Relaxed structures: Fm-3m Ag(110) on Pnma Sb2Se3(100)

4 cells of Ag(110) on 1 of Sb2Se3(100), with [001] along [010]; the film is strained by +0.8% and −2.2% in the plane and +1.2% along its normal. The learned potential PET-MAD placed the film on the substrate, for up to three pairs of terminations. DFT then relaxed up to 6 Å on each side of the interface, with the rest of the substrate held and the rest of the film rigid, and the same atoms of each slab alone.

The strained slab of Fm-3m Ag(110) alone (Ag32), relaxed in r2SCAN+rVV10:
32
Lattice="3.9915 0 0 0 11.6356 0 0 0 24" pbc="T T F"
Ag 1.012 2.157 6.967
Ag 1.012 5.066 6.967
Ag 1.012 7.975 6.967
Ag 1.012 10.884 6.967
Ag 3.009 0.703 8.324
Ag 3.009 3.611 8.324
Ag 3.009 6.52 8.324
Ag 3.009 9.429 8.324
Ag 1.014 2.157 9.827
Ag 1.014 5.066 9.827
Ag 1.014 7.975 9.827
Ag 1.014 10.884 9.827
Ag 3.011 0.702 11.27
Ag 3.011 3.611 11.27
Ag 3.011 6.519 11.27
Ag 3.011 9.428 11.27
Ag 1.016 2.155 12.733
Ag 1.016 5.064 12.733
Ag 1.016 7.973 12.733
Ag 1.016 10.882 12.733
Ag 3.01 0.704 14.178
Ag 3.01 3.613 14.178
Ag 3.01 6.521 14.178
Ag 3.01 9.43 14.178
Ag 1.013 2.156 15.679
Ag 1.013 5.065 15.679
Ag 1.013 7.974 15.679
Ag 1.013 10.883 15.679
Ag 3.006 0.701 17.032
Ag 3.006 3.61 17.032
Ag 3.006 6.519 17.032
Ag 3.006 9.428 17.032
